Relaxed point defects in GaPd2O6 (P42/mnm)

Each is one defect in a periodic cell, named by the atoms that it adds and removes. Nearby atoms may have rearranged, and its site needn't be the most stable one. Unless it was free, the lattice is the bulk crystal's, which may come from another functional.

One O vacancy (Ga10O59Pd20, net moment 9.4 μB), relaxed in r2SCAN:
89
Lattice="9.023 4.5115 0 -4.5115 9.023 0 -4.5115 -9.023 9.1903" pbc="T T T"
O 3.086 3.112 0.001
O -1.406 3.183 0.004
Ga -0.002 4.543 0.002
Ga 4.517 4.5 0.001
O 5.954 5.85 0.003
O -1.359 7.641 0.005
Ga 0.021 9 0.001
Ga 4.52 9.02 0.002
O 1.373 10.367 0.002
O 5.895 10.415 0.006
O 3.058 12.123 0.003
Ga 4.374 13.401 0.004
O 3.623 0.863 1.499
O -0.728 0.969 1.464
Pd -2.236 2.263 1.533
O 0.838 3.596 1.494
O 5.337 3.598 1.508
O -0.855 5.388 1.514
O 3.676 5.393 1.498
Pd -2.245 6.777 1.536
Pd 2.268 6.764 1.535
O 0.855 8.133 1.513
O 5.356 8.124 1.506
O -3.572 8.25 1.464
O 3.66 9.898 1.507
Pd 2.266 2.265 1.555
Pd 2.236 11.252 1.552
Pd 0.025 0.016 3.048
O -1.398 -1.363 3.068
O -3.055 1.346 3.083
O 1.423 1.386 3.114
O 5.912 1.368 3.106
O -1.403 3.147 3.093
O 3.103 3.196 3.14
Pd -4.501 4.514 3.056
Pd 0.005 4.504 3.058
Pd 4.53 4.519 3.058
O -3.119 5.908 3.084
O 1.418 5.872 3.081
O -1.399 7.644 3.095
O 3.119 7.65 3.088
Pd -0.006 9.018 3.059
O -0.826 -3.597 4.592
Ga -2.241 -2.249 4.591
O -3.64 -0.884 4.601
O 0.863 -0.89 4.598
O -0.851 0.884 4.597
O 3.654 0.888 4.602
Ga 2.251 2.249 4.623
Ga -2.235 2.262 4.6
O -3.634 3.627 4.593
O 0.854 3.617 4.604
O -0.848 5.396 4.596
O 3.681 5.426 4.6
Ga -2.251 6.761 4.6
Ga 2.256 6.76 4.573
O 0.857 8.13 4.591
Pd 0.02 -4.506 6.135
O 1.46 -3.17 6.115
O -3.093 -3.146 6.099
O -1.393 -1.379 6.098
O 3.106 -1.364 6.103
Pd -4.51 -0.001 6.136
Pd 0.003 -0.003 6.137
Pd 4.516 -0.004 6.137
O -3.105 1.369 6.09
O 1.382 1.397 6.122
O -1.394 3.145 6.127
O 3.115 3.137 6.107
O -5.929 3.204 6.057
Pd 0.023 4.529 6.15
O 1.423 5.899 6.08
Pd -2.244 -2.261 7.649
Pd -2.274 2.229 7.644
Pd -6.756 2.266 7.637
O -3.673 -5.424 7.698
O -5.368 -3.634 7.683
O -0.833 -3.63 7.691
O 3.783 -3.54 7.735
Pd 2.276 -2.247 7.665
O -3.655 -0.892 7.679
O 0.844 -0.899 7.688
O -5.398 0.863 7.694
O -0.855 0.871 7.688
Pd 2.264 2.268 7.667
O -3.685 3.597 7.686
O 0.941 3.744 7.737
O -3.098 -3.157 9.189
O -1.394 -1.367 9.188
